Relaxed crystal structures

SrPd2Ga2 (P4/nmm), relaxed in r2SCAN:
{"group": "P4/nmm", "origin": 2, "cell": {"a": 4.464, "c": 10.007}, "sites": [["Sr", "2c", 0.25, 0.25, 0.2458], ["Pd", "2a", 0.75, 0.25, 0], ["Pd", "2c", 0.25, 0.25, 0.6269], ["Ga", "2b", 0.75, 0.25, 0.5], ["Ga", "2c", 0.25, 0.25, 0.8804]]}

Sr2Ga3Sn (Fmmm), relaxed in r2SCAN:
{"group": "Fmmm", "cell": {"a": 8.837, "b": 9.64, "c": 15.325}, "sites": [["Sr", "8f", 0.25, 0.25, 0.25], ["Sr", "8h", 0, 0.2446, 0], ["Ga", "8i", 0, 0, 0.3408], ["Ga", "16n", 0.2395, 0, 0.4203], ["Sn", "8i", 0, 0, 0.1675]]}

Sr2Ga3Sn (P3m1), relaxed in r2SCAN:
{"group": "P3m1", "cell": {"a": 4.42, "c": 9.649}, "sites": [["Sr", "1a", 0, 0, 0.24], ["Sr", "1a", 0, 0, 0.7648], ["Ga", "1b", "1/3", "2/3", 0.0049], ["Ga", "1c", "2/3", "1/3", 0.0002], ["Ga", "1b", "1/3", "2/3", 0.4538], ["Sn", "1c", "2/3", "1/3", 0.5249]]}

SrCoGa4 (Pmma), relaxed in r2SCAN:
{"group": "Pmma", "cell": {"a": 7.693, "b": 3.963, "c": 7.251}, "sites": [["Sr", "2e", 0.25, 0, 0.396], ["Co", "2e", 0.25, 0, 0.8306], ["Ga", "2a", 0, 0, 0], ["Ga", "2f", 0.25, 0.5, 0.0557], ["Ga", "4j", 0.0733, 0.5, 0.7216]]}

SrCoGa4 (Pmma), relaxed in PBEsol:
{"group": "Pmma", "cell": {"a": 7.662, "b": 3.94, "c": 7.12}, "sites": [["Sr", "2e", 0.25, 0, 0.3917], ["Co", "2e", 0.25, 0, 0.8258], ["Ga", "2a", 0, 0, 0], ["Ga", "2f", 0.25, 0.5, 0.0535], ["Ga", "4j", 0.0713, 0.5, 0.7129]]}

SrGa3Ge (I4mm), relaxed in r2SCAN:
{"group": "I4mm", "cell": {"a": 4.599, "c": 10.169}, "sites": [["Sr", "2a", 0, 0, 0], ["Ga", "2a", 0, 0, 0.3694], ["Ga", "4b", 0, 0.5, 0.2478], ["Ge", "2a", 0, 0, 0.6182]]}

SrGa4 (I4/mmm), relaxed in r2SCAN:
{"group": "I4/mmm", "cell": {"a": 4.432, "c": 10.676}, "sites": [["Sr", "2a", 0, 0, 0], ["Ga", "4d", 0, 0.5, 0.25], ["Ga", "4e", 0, 0, 0.3823]]}

Sr4Ga3Ge (Pmm2), relaxed in r2SCAN:
{"group": "Pmm2", "cell": {"a": 4.358, "b": 4.742, "c": 11.834}, "sites": [["Sr", "1a", 0, 0, 0], ["Sr", "1b", 0, 0.5, 0.4974], ["Sr", "1c", 0.5, 0, 0.2765], ["Sr", "1d", 0.5, 0.5, 0.7833], ["Ga", "1a", 0, 0, 0.6974], ["Ga", "1b", 0, 0.5, 0.2023], ["Ga", "1c", 0.5, 0, 0.5826], ["Ge", "1d", 0.5, 0.5, 0.0715]]}

SrLa2Ga6 (P6/mmm), relaxed in r2SCAN:
{"group": "P6/mmm", "cell": {"a": 7.459, "c": 4.555}, "sites": [["Sr", "1a", 0, 0, 0], ["La", "2c", "1/3", "2/3", 0], ["Ga", "6k", 0.3353, 0, 0.5]]}

SrLa2Ga6 (P6/mmm), relaxed in r2SCAN:
{"group": "P6/mmm", "cell": {"a": 4.311, "c": 13.681}, "sites": [["Sr", "1a", 0, 0, 0], ["La", "2e", 0, 0, 0.3347], ["Ga", "4h", "1/3", "2/3", 0.1772], ["Ga", "2d", "1/3", "2/3", 0.5]]}

Sr4Ga3Ge (Amm2), relaxed in r2SCAN:
{"group": "Amm2", "cell": {"a": 8.709, "b": 4.655, "c": 12.048}, "sites": [["Sr", "2a", 0, 0, 0], ["Sr", "2b", 0.5, 0, -0.0038], ["Sr", "4c", 0.2428, 0, 0.2789], ["Ge", "2a", 0, 0, 0.7012], ["Ga", "2b", 0.5, 0, 0.7036], ["Ga", "4c", 0.2497, 0, 0.5769]]}
